Relaxed surfaces of MnCoP (Pnma)

Miller indices refer to the conventional cell with roughly a = 5.9 Å, b = 3.5 Å, c = 6.7 Å. A slab's termination, or an adsorbate's site, needn't be the most stable one. Unless it was free, the lattice is the bulk crystal's, which may come from another functional.

A (101) slab (8 Co, 8 Mn and 8 P atoms, net moment 30.9 μB), relaxed in r2SCAN:
24
Lattice="3.4498 0 0 0 8.8936 0 0 0 21.8624" pbc="T T F"
P 0.862 6.622 7.061
Mn 2.587 8.422 7.231
Mn 0.862 4.236 7.472
Co 2.587 2.219 7.832
P 0.862 0.968 8.233
Co 2.587 6.037 8.359
Co 0.862 7.803 9.059
P 2.587 4.004 9.189
Co 0.862 2.709 9.659
Mn 2.587 0.744 10.101
Mn 0.862 5.387 10.291
P 2.587 7.203 10.27
P 0.862 1.691 11.592
Mn 2.587 3.506 11.571
Mn 0.862 8.149 11.761
Co 2.587 6.185 12.203
P 0.862 4.889 12.673
Co 2.587 1.091 12.803
Co 0.862 2.857 13.504
P 2.587 7.925 13.629
Co 0.862 6.674 14.031
Mn 2.587 4.658 14.39
Mn 0.862 0.471 14.631
P 2.587 2.272 14.802

A (101) slab with F added as an adsorbate (16 Co, 1 F, 16 Mn and 16 P atoms, net moment 62.5 μB), relaxed in r2SCAN with the first 24 atoms held:
49
Lattice="6.8997 0 0 0 8.8936 0 0 0 21.8624" pbc="T T F"
P 0.862 6.622 5.811
P 4.312 6.622 5.811
Mn 2.587 8.422 5.981
Mn 6.037 8.422 5.981
Mn 0.862 4.236 6.222
Mn 4.312 4.236 6.222
Co 2.587 2.219 6.582
Co 6.037 2.219 6.582
P 0.862 0.968 6.983
P 4.312 0.968 6.983
Co 2.587 6.037 7.109
Co 6.037 6.037 7.109
Co 0.862 7.803 7.809
Co 4.312 7.803 7.809
P 2.587 4.004 7.939
P 6.037 4.004 7.939
Co 0.862 2.709 8.409
Co 4.312 2.709 8.409
Mn 2.587 0.744 8.851
Mn 6.037 0.744 8.851
Mn 0.862 5.387 9.041
Mn 4.312 5.387 9.041
P 2.587 7.203 9.02
P 6.037 7.203 9.02
P 0.863 1.692 10.329
P 4.312 1.691 10.335
Mn 2.604 3.507 10.318
Mn 6.021 3.507 10.318
Mn 0.864 8.154 10.51
Mn 4.311 8.151 10.506
Co 2.578 6.183 10.981
Co 6.047 6.182 10.978
P 0.863 4.871 11.388
Co 2.591 1.097 11.534
Co 6.035 1.098 11.532
P 4.312 4.892 11.467
Co 0.863 2.843 12.224
Co 4.312 2.857 12.253
P 6.033 7.95 12.347
P 2.592 7.947 12.353
Co 4.316 6.695 12.789
Co 0.858 6.715 12.897
Mn 2.584 4.672 13.243
Mn 6.043 4.671 13.239
Mn 0.862 0.477 13.362
Mn 4.313 0.477 13.384
P 2.578 2.264 13.533
P 6.047 2.265 13.533
F 0.869 5.308 14.385

A (101) slab (16 Co, 16 Mn and 16 P atoms, net moment 61.8 μB), relaxed in r2SCAN with the first 24 atoms held:
48
Lattice="6.8997 0 0 0 8.8936 0 0 0 21.8624" pbc="T T F"
P 0.862 6.622 5.811
P 4.312 6.622 5.811
Mn 2.587 8.422 5.981
Mn 6.037 8.422 5.981
Mn 0.862 4.236 6.222
Mn 4.312 4.236 6.222
Co 2.587 2.219 6.582
Co 6.037 2.219 6.582
P 0.862 0.968 6.983
P 4.312 0.968 6.983
Co 2.587 6.037 7.109
Co 6.037 6.037 7.109
Co 0.862 7.803 7.809
Co 4.312 7.803 7.809
P 2.587 4.004 7.939
P 6.037 4.004 7.939
Co 0.862 2.709 8.409
Co 4.312 2.709 8.409
Mn 2.587 0.744 8.851
Mn 6.037 0.744 8.851
Mn 0.862 5.387 9.041
Mn 4.312 5.387 9.041
P 2.587 7.203 9.02
P 6.037 7.203 9.02
P 0.862 1.691 10.342
P 4.312 1.691 10.343
Mn 2.587 3.508 10.321
Mn 6.037 3.509 10.321
Mn 0.863 8.15 10.515
Mn 4.312 8.151 10.514
Co 2.587 6.186 10.954
Co 6.038 6.186 10.954
P 0.862 4.89 11.422
P 4.312 4.889 11.421
Co 2.587 1.09 11.553
Co 6.037 1.09 11.552
Co 0.863 2.856 12.253
Co 4.312 2.856 12.253
P 2.586 7.924 12.379
P 6.039 7.925 12.378
Co 0.862 6.67 12.787
Co 4.313 6.672 12.781
Mn 2.585 4.659 13.14
Mn 6.039 4.658 13.14
Mn 0.863 0.469 13.384
Mn 4.312 0.469 13.382
P 2.588 2.27 13.55
P 6.037 2.27 13.549
